Relaxed crystal structures

TlTmTe2 (R-3m), relaxed in r2SCAN:
{"group": "R-3m", "cell": {"a": 4.392, "c": 24.484}, "sites": [["Tl", "3a", 0, 0, 0], ["Tm", "3b", 0, 0, 0.5], ["Te", "6c", 0, 0, 0.2365]]}

AgAuO2 (C2/m), relaxed in r2SCAN:
{"group": "C2/m", "cell": {"a": 6.739, "b": 3.045, "c": 6.317, "beta": 116.41}, "sites": [["Au", "2a", 0, 0, 0], ["Ag", "2d", 0, 0.5, 0.5], ["O", "4i", 0.6191, 0, 0.2332]]}
